Relaxed structures from a DFT study of these cases:
- trimethylaluminium adsorbed on a full inhibitor layer of acetic acid (bound by AcOH → C2H3O2* + ½ H2; 7.4 per nm²) on bare W(110)
- the reaction [C2H3O2]* + AlMe3 → Me* + [C2H3O2]AlMe2* (AlMe3 = trimethylaluminium) at a full inhibitor layer of acetic acid (bound by AcOH → C2H3O2* + ½ H2; 7.4 per nm²) on bare W(110)
- the reaction AlMe3 → C3H8Al* + H* (by C-H scission; AlMe3 = trimethylaluminium) at a full inhibitor layer of acetic acid (bound by AcOH → C2H3O2* + ½ H2; 7.4 per nm²) on bare W(110)
- the reaction AlMe3 → AlMe2* + Me* (AlMe3 = trimethylaluminium) at a full inhibitor layer of acetic acid (bound by AcOH → C2H3O2* + ½ H2; 7.4 per nm²) on bare W(110)
- trimethylaluminium adsorbed on a full inhibitor layer of acetic acid (bound by AcOH → C2H3O2* + ½ H2; 7.4 per nm²), less one molecule per cell, on bare W(110)
- the reaction AlMe3 → C3H8Al* + H* (by C-H scission; AlMe3 = trimethylaluminium) at a full inhibitor layer of acetic acid (bound by AcOH → C2H3O2* + ½ H2; 7.4 per nm²), less one molecule per cell, on bare W(110)
- the reaction AlMe3 → AlMe2* + Me* (AlMe3 = trimethylaluminium) at a full inhibitor layer of acetic acid (bound by AcOH → C2H3O2* + ½ H2; 7.4 per nm²), less one molecule per cell, on bare W(110)
- the reaction [C2H3O2]* + AlMe3 → Me* + [C2H3O2]AlMe2* (AlMe3 = trimethylaluminium) at a full inhibitor layer of acetic acid (bound by AcOH → C2H3O2* + ½ H2; 7.4 per nm²), less one molecule per cell, on bare W(110)

They can include metastable forms and reference structures, such as a clean host or a free molecule. Learned potentials proposed many of the starting structures, and made any amorphous part.

A slab (AlC25H42O22W84), relaxed in r2SCAN+rVV10 with the first 42 atoms held:
174
Lattice="12.9382 0 0 -5.9863 11.47 0 0 0 27.5" pbc="T T F"
W 3.862 0.273 6
W 11.586 0.819 6
W 6.373 1.365 6
W 1.159 1.912 6
W 8.883 2.458 6
W 3.669 3.004 6
W -1.545 3.55 6
W 6.179 4.096 6
W 0.965 4.643 6
W 8.69 5.189 6
W 3.476 5.735 6
W -1.738 6.281 6
W 5.986 6.827 6
W 0.772 7.374 6
W 8.497 7.92 6
W 3.283 8.466 6
W -1.931 9.012 6
W 5.793 9.558 6
W 0.579 10.104 6
W -4.635 10.651 6
W 3.09 11.197 6
W 0 0 8.235
W 7.724 0.546 8.235
W 2.51 1.092 8.235
W 10.235 1.639 8.235
W 5.021 2.185 8.235
W -0.193 2.731 8.235
W 7.531 3.277 8.235
W 2.317 3.823 8.235
W 10.042 4.37 8.235
W 4.828 4.916 8.235
W -0.386 5.462 8.235
W 7.338 6.008 8.235
W 2.124 6.554 8.235
W -3.09 7.101 8.235
W 4.635 7.647 8.235
W -0.579 8.193 8.235
W 7.145 8.739 8.235
W 1.931 9.285 8.235
W -3.283 9.832 8.235
W 4.441 10.378 8.235
W -0.772 10.924 8.235
W -1.554 3.554 10.448
W 3.856 0.276 10.465
W 11.587 0.815 10.456
W 6.37 1.364 10.478
W 1.16 1.919 10.459
W 8.881 2.456 10.454
W 3.672 3.012 10.471
W 6.166 4.094 10.482
W 0.975 4.641 10.466
W 8.679 5.193 10.455
W 3.486 5.727 10.481
W -1.73 6.287 10.457
W 5.977 6.823 10.473
W 0.778 7.369 10.477
W 8.503 7.919 10.453
W 3.282 8.459 10.467
W -1.929 9.011 10.45
W 5.795 9.564 10.468
W 0.578 10.104 10.459
W -4.626 10.654 10.457
W 3.089 11.194 10.453
W -0.22 2.735 12.626
W 10.038 4.372 12.638
W 7.16 8.764 12.633
W -0.013 0.027 12.658
W 7.732 0.514 12.674
W 2.53 1.091 12.67
W 10.193 1.659 12.662
W 5.035 2.172 12.69
W 7.524 3.273 12.654
W 2.285 3.839 12.706
W -0.403 5.48 12.655
W 7.348 5.978 12.662
W 2.144 6.542 12.692
W -3.109 7.121 12.664
W 4.67 7.646 12.675
W -0.585 8.184 12.682
W 1.973 9.254 12.659
W -3.291 9.833 12.68
W 4.445 10.406 12.672
W -0.753 10.886 12.651
W 4.811 4.916 12.789
O 12.713 0.017 14.724
O 2.53 0.844 14.746
O 10.148 1.95 14.739
O 5.373 2.188 14.747
O -0.155 2.855 14.685
O 7.395 3.108 14.707
O 1.878 3.733 14.746
O 9.988 4.168 14.701
O -0.442 5.689 14.725
O 7.588 6.049 14.728
O -3.321 6.963 14.725
O 4.933 7.873 14.739
O 6.997 8.698 14.672
O 2.063 9.012 14.718
O -3.275 10.092 14.737
O 4.653 10.678 14.743
O -0.538 10.872 14.71
O 7.518 0.223 14.753
O 2.26 6.8 14.773
O -0.634 7.907 14.754
O 4.857 4.983 14.879
C 6.424 2.587 15.332
C 10.02 3.065 15.322
C 0.84 3.304 15.325
C 8.606 6.495 15.333
C -0.601 6.785 15.342
C 2.284 7.933 15.344
C 5.962 8.337 15.314
C 0.538 11.145 15.321
C -3.343 11.2 15.343
C 5.645 11.21 15.326
H 3.629 2.939 15.954
C 4.688 4.817 16.119
C 3.817 3.735 16.659
C 11.534 0.11 16.769
H 11.705 1.181 16.84
C 6.576 2.436 16.805
C 9.876 3.127 16.809
C 0.74 3.289 16.817
C 8.619 6.489 16.825
C -0.742 6.726 16.827
C 2.603 8.009 16.799
C 5.998 8.481 16.785
H 0.432 9.675 16.807
C 0.603 10.75 16.761
C -3.298 11.202 16.836
H 2.888 4.235 16.906
H 7.486 1.874 17.006
H 8.99 3.711 17.048
O 5.217 5.584 16.996
H 3.356 7.264 17.046
H 2.96 9.007 17.038
H -0.264 3.004 17.11
H -1.443 5.933 17.084
H 5.103 8.976 17.149
H 6.888 9.026 17.089
H 3.256 0.593 17.192
H 5.726 1.928 17.243
H 9.792 2.139 17.249
H 1.448 2.57 17.232
H 10.732 3.649 17.242
H 0.975 4.264 17.243
H 9.46 5.896 17.179
H 7.69 6.083 17.217
H 6.008 7.494 17.229
H 8.767 7.508 17.188
H -1.089 7.676 17.226
H -2.865 10.275 17.205
H 1.567 10.994 17.2
H -4.318 11.295 17.22
H 4.568 11.332 17.17
H 6.682 3.414 17.273
H 0.213 6.459 17.283
H -0.199 11.227 17.323
H 1.722 7.811 17.41
H 6.322 11.087 17.354
H 4.227 3.369 17.599
H 2.353 5.753 18.532
Al 4.972 5.527 18.918
C 3.02 5.354 19.304
H 7.116 4.06 19.401
H 6.731 7.458 19.427
H 5.097 8.122 19.418
H 5.705 3.006 19.465
H 2.711 4.318 19.481
C 6.05 4.027 19.656
C 5.684 7.228 19.651
H 2.786 5.909 20.22
H 6.007 4.158 20.745
H 5.629 7.105 20.741

A slab (AlC25H42O22W84), relaxed in r2SCAN+rVV10 with the first 42 atoms held:
174
Lattice="12.9382 0 0 -5.9863 11.47 0 0 0 27.5" pbc="T T F"
W 3.862 0.273 6
W 11.586 0.819 6
W 6.373 1.365 6
W 1.159 1.912 6
W 8.883 2.458 6
W 3.669 3.004 6
W -1.545 3.55 6
W 6.179 4.096 6
W 0.965 4.643 6
W 8.69 5.189 6
W 3.476 5.735 6
W -1.738 6.281 6
W 5.986 6.827 6
W 0.772 7.374 6
W 8.497 7.92 6
W 3.283 8.466 6
W -1.931 9.012 6
W 5.793 9.558 6
W 0.579 10.104 6
W -4.635 10.651 6
W 3.09 11.197 6
W 0 0 8.235
W 7.724 0.546 8.235
W 2.51 1.092 8.235
W 10.235 1.639 8.235
W 5.021 2.185 8.235
W -0.193 2.731 8.235
W 7.531 3.277 8.235
W 2.317 3.823 8.235
W 10.042 4.37 8.235
W 4.828 4.916 8.235
W -0.386 5.462 8.235
W 7.338 6.008 8.235
W 2.124 6.554 8.235
W -3.09 7.101 8.235
W 4.635 7.647 8.235
W -0.579 8.193 8.235
W 7.145 8.739 8.235
W 1.931 9.285 8.235
W -3.283 9.832 8.235
W 4.441 10.378 8.235
W -0.772 10.924 8.235
W -1.554 3.552 10.447
W -1.927 9.01 10.446
W 3.088 11.196 10.45
W 3.856 0.276 10.466
W 11.586 0.812 10.455
W 6.367 1.367 10.482
W 1.16 1.917 10.46
W 8.88 2.457 10.456
W 3.672 3.013 10.475
W 6.167 4.095 10.484
W 0.976 4.64 10.464
W 8.679 5.193 10.456
W 3.486 5.73 10.479
W -1.727 6.284 10.453
W 5.978 6.826 10.477
W 0.779 7.368 10.477
W 8.5 7.918 10.452
W 3.283 8.461 10.466
W 5.795 9.563 10.471
W 0.577 10.107 10.457
W -4.628 10.652 10.458
W -0.223 2.732 12.622
W 10.041 4.369 12.637
W -3.093 7.116 12.647
W 7.158 8.763 12.644
W 1.967 9.27 12.647
W -0.756 10.892 12.65
W 12.92 0.023 12.662
W 7.724 0.525 12.679
W 2.53 1.071 12.67
W 10.19 1.656 12.658
W 5.021 2.185 12.705
W 7.514 3.275 12.664
W 2.301 3.828 12.699
W -0.395 5.468 12.657
W 7.36 5.984 12.666
W 2.143 6.543 12.689
W 4.669 7.651 12.681
W -0.579 8.181 12.679
W -3.288 9.821 12.674
W 4.439 10.405 12.671
W 4.813 4.93 12.784
O 12.693 0.005 14.733
O 2.526 0.794 14.742
O 10.147 1.936 14.729
O -0.153 2.819 14.692
O 7.36 3.114 14.715
O 1.947 3.514 14.715
O 9.989 4.155 14.702
O -0.414 5.675 14.72
O 7.643 6.076 14.721
O -3.258 6.965 14.691
O 6.987 8.695 14.698
O 2.045 9.073 14.708
O -3.266 10.046 14.731
O 4.636 10.654 14.739
O -0.555 10.894 14.706
O 7.496 0.257 14.759
O 5.303 2.268 14.778
O 2.238 6.866 14.76
O -0.613 7.893 14.757
O 4.929 7.853 14.76
O 4.97 5.046 14.886
C 10.02 3.05 15.319
C 0.901 3.134 15.314
C 8.67 6.515 15.314
C -0.567 6.77 15.34
C 2.258 7.996 15.336
C 5.963 8.304 15.339
C -3.334 11.153 15.339
C 0.515 11.178 15.324
C 5.629 11.176 15.33
C 6.369 2.649 15.353
H 2.624 5.174 16.016
C 4.74 5.085 16.128
H 3.317 3.674 16.612
C 3.391 4.759 16.655
C 11.511 0.034 16.783
C 6.513 2.511 16.827
C 0.876 3.043 16.807
C 9.896 3.094 16.806
C 8.713 6.537 16.798
C -0.665 6.693 16.829
C 2.563 8.085 16.795
C 6.002 8.395 16.823
H 0.316 9.739 16.831
C 0.562 10.799 16.768
C -3.272 11.157 16.832
H 11.572 1.115 16.873
H 7.251 1.737 17.029
O 5.65 5.325 16.991
H 2.963 9.072 17.011
H -0.056 2.593 17.131
H 9.114 3.799 17.078
H -1.359 5.899 17.098
H 9.569 5.964 17.147
H 3.274 7.32 17.087
H 8.858 7.565 17.135
H 6.897 8.919 17.144
H 3.342 0.511 17.174
H 9.665 2.114 17.213
H 1.712 2.443 17.165
H 6.895 3.437 17.246
H 10.831 3.456 17.241
H 7.805 6.122 17.216
H 0.307 6.414 17.242
H 6 7.392 17.241
H 5.114 8.896 17.196
H -2.889 10.208 17.199
H 1.542 10.982 17.199
H 4.579 11.163 17.195
H -4.276 11.319 17.231
H 5.57 2.257 17.3
H 0.968 4.034 17.251
H -0.993 7.637 17.257
H 6.356 11.078 17.342
H -0.199 11.343 17.328
H 1.662 7.953 17.396
H 3.279 5.081 17.687
H 3.964 2.992 18.814
Al 5.486 5.201 18.923
H 8.068 4.67 19.151
H 4.64 7.704 19.256
H 3.268 6.607 19.379
C 4.722 3.439 19.465
H 7.787 6.369 19.523
H 5.497 2.681 19.622
C 7.346 5.369 19.588
C 4.343 6.698 19.569
H 4.236 3.579 20.438
H 7.305 5.123 20.657
H 4.448 6.684 20.662

A slab (AlC25H42O22W84), relaxed in r2SCAN+rVV10 with the first 42 atoms held:
174
Lattice="12.9382 0 0 -5.9863 11.47 0 0 0 27.5" pbc="T T F"
W 3.862 0.273 6
W 11.586 0.819 6
W 6.373 1.365 6
W 1.159 1.912 6
W 8.883 2.458 6
W 3.669 3.004 6
W -1.545 3.55 6
W 6.179 4.096 6
W 0.965 4.643 6
W 8.69 5.189 6
W 3.476 5.735 6
W -1.738 6.281 6
W 5.986 6.827 6
W 0.772 7.374 6
W 8.497 7.92 6
W 3.283 8.466 6
W -1.931 9.012 6
W 5.793 9.558 6
W 0.579 10.104 6
W -4.635 10.651 6
W 3.09 11.197 6
W 0 0 8.235
W 7.724 0.546 8.235
W 2.51 1.092 8.235
W 10.235 1.639 8.235
W 5.021 2.185 8.235
W -0.193 2.731 8.235
W 7.531 3.277 8.235
W 2.317 3.823 8.235
W 10.042 4.37 8.235
W 4.828 4.916 8.235
W -0.386 5.462 8.235
W 7.338 6.008 8.235
W 2.124 6.554 8.235
W -3.09 7.101 8.235
W 4.635 7.647 8.235
W -0.579 8.193 8.235
W 7.145 8.739 8.235
W 1.931 9.285 8.235
W -3.283 9.832 8.235
W 4.441 10.378 8.235
W -0.772 10.924 8.235
W 11.585 0.816 10.446
W -1.55 3.553 10.436
W 0.978 4.637 10.446
W 8.682 5.197 10.445
W -1.732 6.287 10.444
W 3.874 0.269 10.496
W 6.359 1.359 10.507
W 1.168 1.917 10.451
W 8.88 2.443 10.457
W 3.684 3.008 10.468
W 6.171 4.091 10.471
W 3.485 5.734 10.458
W 5.976 6.829 10.464
W 0.775 7.377 10.477
W 8.5 7.919 10.452
W 3.271 8.473 10.469
W -1.929 9.007 10.46
W 5.794 9.562 10.459
W 0.572 10.121 10.504
W -4.621 10.65 10.458
W 3.075 11.198 10.462
W 12.91 0.026 12.617
W 10.213 1.675 12.64
W -0.184 2.729 12.627
W 7.539 3.287 12.62
W 10.055 4.389 12.618
W -0.386 5.428 12.617
W 7.357 6.002 12.645
W 4.438 10.407 12.649
W 2.539 1.098 12.665
W 5.025 2.215 12.749
W 2.318 3.826 12.669
W 2.141 6.534 12.655
W -3.108 7.116 12.657
W 4.658 7.676 12.657
W -0.58 8.139 12.685
W 7.126 8.754 12.651
W 1.971 9.258 12.724
W -3.342 9.837 12.675
W 4.806 4.942 12.76
W -0.797 10.817 12.77
W 7.749 0.474 12.878
H 6.002 0.823 13.592
O 12.686 0.056 14.682
O 2.403 0.893 14.719
O 10.284 2.035 14.715
O -0.028 2.805 14.698
O 7.414 3.296 14.653
O 2.023 3.646 14.704
O 10.038 4.238 14.674
O 4.794 5.101 14.714
O -0.364 5.506 14.67
O 7.611 6.071 14.69
O 2.239 6.702 14.731
O -3.306 6.981 14.717
O -0.567 7.705 14.74
O 4.861 7.904 14.729
O 6.927 8.701 14.708
O -3.656 10.145 14.718
O 4.663 10.67 14.711
O 2.145 8.914 14.753
O 5.349 2.5 14.874
O -0.995 10.422 14.875
C 7.823 0.32 14.983
H 8.191 1.361 14.976
H 2.719 11.172 15.183
C 10.137 3.145 15.304
C 1.009 3.197 15.309
C 8.601 6.539 15.315
C -0.477 6.583 15.318
C 5.867 8.38 15.332
C -3.764 11.254 15.311
C 5.62 11.266 15.289
C 6.415 2.962 15.369
C 2.294 7.813 15.351
C -0.828 9.766 15.944
C 4.776 5.259 16.012
H -2.642 8.614 16.034
H 2.744 5.022 16.437
H 3.648 3.523 16.457
O 5.611 5.909 16.617
O 0.29 9.724 16.554
C 11.431 0.256 16.695
H 11.751 1.292 16.736
C 3.68 4.57 16.749
C -1.968 9.152 16.685
C -4.167 11.323 16.748
H 0.992 0.546 16.825
C 1.029 3.102 16.804
C 6.631 3.195 16.829
C 10.072 3.218 16.795
C -0.505 6.466 16.804
C 8.562 6.632 16.804
C 2.579 7.791 16.814
C 5.816 8.654 16.8
Al 0.998 11.404 16.778
H 7.101 4.167 16.934
H 10.387 0.179 16.976
H 4.619 1.188 17.015
H 3.586 7.403 16.957
H 4.92 9.225 17.03
H 1.888 2.516 17.123
H 9.386 4.011 17.079
H 0.058 5.587 17.1
H -1.538 6.321 17.122
H 8.559 7.688 17.082
H 6.701 9.209 17.092
H -4.469 10.348 17.118
H 9.753 2.277 17.23
H 7.324 2.446 17.213
H 0.116 2.645 17.171
H 11.06 3.479 17.185
H 7.667 6.161 17.196
H 9.461 6.194 17.234
H 2.489 8.784 17.241
H -2.499 9.964 17.161
H 1.145 4.083 17.257
H 1.908 7.109 17.328
H -0.111 7.354 17.284
H 2.639 0.247 17.354
H 5.72 3.154 17.408
H 5.772 7.722 17.354
H 6.05 11.159 17.397
H -1.589 8.536 17.489
C 5.346 0.699 17.671
H 3.834 4.684 17.821
H -1.135 11.315 18.15
H 3.169 10.572 18.162
C 2.306 11.231 18.279
H 5.582 1.386 18.487
H 8.682 0.723 18.634
H 1.723 10.829 19.118

A slab (AlC25H42O22W84), relaxed in r2SCAN+rVV10 with the first 42 atoms held:
174
Lattice="12.9382 0 0 -5.9863 11.47 0 0 0 27.5" pbc="T T F"
W 3.862 0.273 6
W 11.586 0.819 6
W 6.373 1.365 6
W 1.159 1.912 6
W 8.883 2.458 6
W 3.669 3.004 6
W -1.545 3.55 6
W 6.179 4.096 6
W 0.965 4.643 6
W 8.69 5.189 6
W 3.476 5.735 6
W -1.738 6.281 6
W 5.986 6.827 6
W 0.772 7.374 6
W 8.497 7.92 6
W 3.283 8.466 6
W -1.931 9.012 6
W 5.793 9.558 6
W 0.579 10.104 6
W -4.635 10.651 6
W 3.09 11.197 6
W 0 0 8.235
W 7.724 0.546 8.235
W 2.51 1.092 8.235
W 10.235 1.639 8.235
W 5.021 2.185 8.235
W -0.193 2.731 8.235
W 7.531 3.277 8.235
W 2.317 3.823 8.235
W 10.042 4.37 8.235
W 4.828 4.916 8.235
W -0.386 5.462 8.235
W 7.338 6.008 8.235
W 2.124 6.554 8.235
W -3.09 7.101 8.235
W 4.635 7.647 8.235
W -0.579 8.193 8.235
W 7.145 8.739 8.235
W 1.931 9.285 8.235
W -3.283 9.832 8.235
W 4.441 10.378 8.235
W -0.772 10.924 8.235
W 11.581 0.816 10.448
W -1.555 3.556 10.447
W 8.5 7.913 10.442
W -1.924 9.011 10.441
W -4.625 10.651 10.441
W 3.861 0.279 10.459
W 6.372 1.361 10.484
W 1.164 1.923 10.453
W 8.88 2.45 10.458
W 3.67 3.011 10.476
W 6.167 4.094 10.481
W 0.977 4.641 10.467
W 8.678 5.19 10.453
W 3.492 5.73 10.474
W -1.729 6.283 10.459
W 5.974 6.828 10.473
W 0.772 7.38 10.466
W 3.276 8.466 10.489
W 5.787 9.563 10.468
W 0.594 10.099 10.478
W 3.086 11.189 10.474
W 0.013 0.024 12.606
W -0.223 2.741 12.608
W 7.514 3.282 12.65
W 10.033 4.366 12.634
W -3.118 7.111 12.64
W 7.165 8.755 12.612
W -3.286 9.818 12.643
W -0.764 10.892 12.637
W 7.705 0.525 12.7
W 2.553 1.078 12.667
W 10.186 1.647 12.66
W 5.03 2.187 12.697
W 2.291 3.806 12.718
W -0.42 5.476 12.674
W 7.343 5.982 12.664
W 2.145 6.52 12.683
W 4.669 7.657 12.702
W -0.577 8.195 12.674
W 4.468 10.409 12.7
W 4.803 4.93 12.752
W 1.988 9.252 12.761
O 12.878 0.019 14.652
O 10.145 1.92 14.746
O -0.184 2.809 14.668
O 7.377 3.187 14.702
O 9.983 4.141 14.703
O -0.594 5.711 14.746
O -3.313 6.948 14.701
O -0.704 7.937 14.718
O 7.074 8.699 14.658
O -3.29 10.007 14.694
O -0.661 10.935 14.681
O 7.358 0.358 14.813
O 2.576 0.763 14.752
O 5.332 2.314 14.796
O 1.941 3.439 14.762
O 7.594 6.035 14.755
C 2.133 6.388 14.801
O 5.002 7.902 14.755
O 4.826 10.698 14.778
O 2.151 9.225 14.947
O 4.733 5.035 14.953
H 3.086 6.823 15.079
H 1.378 7.061 15.171
C 10.033 3.04 15.323
C 0.859 3.095 15.319
H 2.024 5.428 15.29
C 8.646 6.447 15.325
C -0.708 6.829 15.335
C 6.067 8.288 15.312
C -3.351 11.104 15.32
C 5.856 11.2 15.317
C 0.33 11.345 15.348
C 6.38 2.758 15.35
C 4.33 5.094 16.134
C 2.483 9.204 16.15
H 3.767 3.005 16.296
H 3.01 11.299 16.285
C 11.916 0.066 16.778
C 6.535 2.795 16.839
C 0.741 3.052 16.807
C 9.95 3.098 16.816
O 4.368 6.173 16.844
C 8.77 6.354 16.812
C -0.802 6.884 16.822
C 6.212 8.273 16.79
C -3.375 11.023 16.814
C 0.16 11.201 16.83
C 3.773 3.921 16.876
O 2.344 8.168 16.907
C 3.044 10.388 16.871
H -0.082 0.574 16.958
H 11.091 0.717 17.048
H 5.176 0.143 17.099
H 7.475 2.311 17.093
H -0.214 2.623 17.081
H 9.145 3.767 17.104
H 2.765 4.208 17.148
H 9.703 5.853 17.054
H 6.339 7.248 17.123
H -1.578 7.592 17.11
H 7.076 8.865 17.082
H 0.134 10.134 17.07
H 4.073 10.135 17.093
H -2.662 10.27 17.148
H -4.368 10.697 17.131
H 9.774 2.115 17.245
H 10.877 3.51 17.218
H 6.604 3.837 17.16
H 0.791 4.067 17.2
H 7.931 5.818 17.248
H -1.004 5.901 17.243
H 0.153 7.245 17.212
H 8.82 7.358 17.237
H 2.828 0.518 17.269
H 1.55 2.478 17.257
H 5.315 8.63 17.283
H 6.923 0.216 17.403
H 5.719 2.31 17.357
H 5.883 10.66 17.419
H 4.307 3.818 17.82
H 2.546 10.478 17.835
Al 3.249 7.045 18.006
H 1.126 5.467 18.347
C 1.913 5.937 18.933
H 4.504 9.052 19.233
C 4.333 7.981 19.377
H 2.389 5.149 19.528
H 5.321 7.528 19.512
H 1.403 6.591 19.652
H 3.816 7.885 20.339

A slab (AlC23H39O20W84), relaxed in r2SCAN+rVV10 with the first 42 atoms held:
167
Lattice="12.9382 0 0 -5.9863 11.47 0 0 0 27.5" pbc="T T F"
W 3.862 0.273 6
W 11.586 0.819 6
W 6.373 1.365 6
W 1.159 1.912 6
W 8.883 2.458 6
W 3.669 3.004 6
W -1.545 3.55 6
W 6.179 4.096 6
W 0.965 4.643 6
W 8.69 5.189 6
W 3.476 5.735 6
W -1.738 6.281 6
W 5.986 6.827 6
W 0.772 7.374 6
W 8.497 7.92 6
W 3.283 8.466 6
W -1.931 9.012 6
W 5.793 9.558 6
W 0.579 10.104 6
W -4.635 10.651 6
W 3.09 11.197 6
W 0 0 8.235
W 7.724 0.546 8.235
W 2.51 1.092 8.235
W 10.235 1.639 8.235
W 5.021 2.185 8.235
W -0.193 2.731 8.235
W 7.531 3.277 8.235
W 2.317 3.823 8.235
W 10.042 4.37 8.235
W 4.828 4.916 8.235
W -0.386 5.462 8.235
W 7.338 6.008 8.235
W 2.124 6.554 8.235
W -3.09 7.101 8.235
W 4.635 7.647 8.235
W -0.579 8.193 8.235
W 7.145 8.739 8.235
W 1.931 9.285 8.235
W -3.283 9.832 8.235
W 4.441 10.378 8.235
W -0.772 10.924 8.235
W -1.931 9.008 10.444
W 3.088 11.2 10.447
W 3.852 0.277 10.47
W 11.589 0.818 10.465
W 6.363 1.365 10.481
W 1.159 1.91 10.465
W 8.884 2.458 10.456
W 3.659 3.002 10.48
W -1.546 3.553 10.459
W 6.169 4.094 10.473
W 0.977 4.635 10.475
W 8.682 5.195 10.456
W 3.484 5.735 10.469
W -1.726 6.281 10.46
W 5.984 6.835 10.462
W 0.779 7.364 10.474
W 8.498 7.918 10.458
W 3.283 8.464 10.459
W 5.797 9.565 10.474
W 0.574 10.108 10.453
W -4.63 10.653 10.466
W 7.523 3.28 12.641
W 10.05 4.371 12.643
W 1.959 9.273 12.632
W 12.911 0.027 12.672
W 7.727 0.522 12.673
W 2.53 1.086 12.705
W 10.201 1.659 12.663
W 5.032 2.162 12.706
W -0.175 2.743 12.658
W 2.311 3.82 12.673
W 4.819 4.933 12.668
W -0.391 5.473 12.679
W 7.344 5.986 12.669
W 2.139 6.546 12.687
W -3.107 7.111 12.656
W 4.665 7.653 12.662
W -0.585 8.184 12.663
W 7.145 8.757 12.66
W -3.289 9.817 12.666
W 4.433 10.407 12.666
W -0.76 10.889 12.655
H 4.382 4.109 14.541
O -0.071 2.887 14.727
O 7.418 3.137 14.691
O 10.013 4.155 14.713
O -3.302 6.946 14.726
O 4.885 7.839 14.731
O -0.647 7.941 14.73
O 2.003 9.078 14.681
O -3.315 10.008 14.709
O 4.609 10.613 14.738
O -0.544 10.881 14.71
O 7.504 0.259 14.758
O 2.43 0.752 14.787
O 10.19 1.934 14.753
O 5.404 2.2 14.797
O -0.457 5.721 14.763
O 7.606 6.028 14.756
O 2.215 6.87 14.782
O 6.954 8.654 14.759
O 6.672 11.456 14.753
H 4.162 5.856 15.091
O 1.95 3.707 15.202
C 6.463 2.628 15.346
C 10.066 3.052 15.331
C 4.579 4.883 15.327
C 8.645 6.457 15.339
C -0.634 6.833 15.342
C 2.235 8.015 15.324
C 5.931 8.195 15.347
C -3.528 11.083 15.343
C 5.609 11.101 15.342
C 0.519 11.187 15.324
C 0.788 3.262 15.549
H 5.639 4.957 15.554
Al 3.268 4.061 16.587
C 6.677 2.548 16.82
C 9.954 3.114 16.822
C 8.724 6.389 16.831
C -0.829 6.853 16.824
C 5.942 8.033 16.835
C 2.591 8.172 16.764
C -3.774 10.945 16.81
C 0.551 10.856 16.782
C 5.538 11.275 16.826
H 4.017 1.544 16.944
H 3.064 9.145 16.885
H 0.323 9.795 16.878
H 7.614 2.024 16.996
C 0.404 3.217 16.991
H -4.318 10.016 16.975
H 11.718 0.848 17.064
H -0.47 2.589 17.103
H 9.021 3.607 17.078
H 9.571 5.768 17.109
H 5.753 6.984 17.071
H 3.247 7.369 17.073
H -1.429 7.717 17.106
H 1.657 0.326 17.193
H 6.771 3.56 17.222
H 10.759 3.725 17.227
H -1.309 5.934 17.151
H 8.91 7.386 17.233
H 4.556 10.991 17.2
H 1.518 11.077 17.224
H 5.872 2.043 17.325
H 9.977 2.124 17.269
H 0.171 4.228 17.327
H 7.813 5.976 17.256
H 0.137 6.912 17.328
H 6.892 8.345 17.256
H 5.138 8.611 17.283
H 6.313 10.687 17.316
H -2.821 10.885 17.341
H -0.236 11.402 17.304
H 1.707 8.151 17.402
C 3.636 2.363 17.555
H 1.211 2.846 17.613
H 1.771 5.886 17.875
H 2.77 1.982 18.101
C 2.594 5.202 18.077
H 4.363 2.592 18.343
H 3.403 5.81 18.503
H 2.266 4.539 18.886
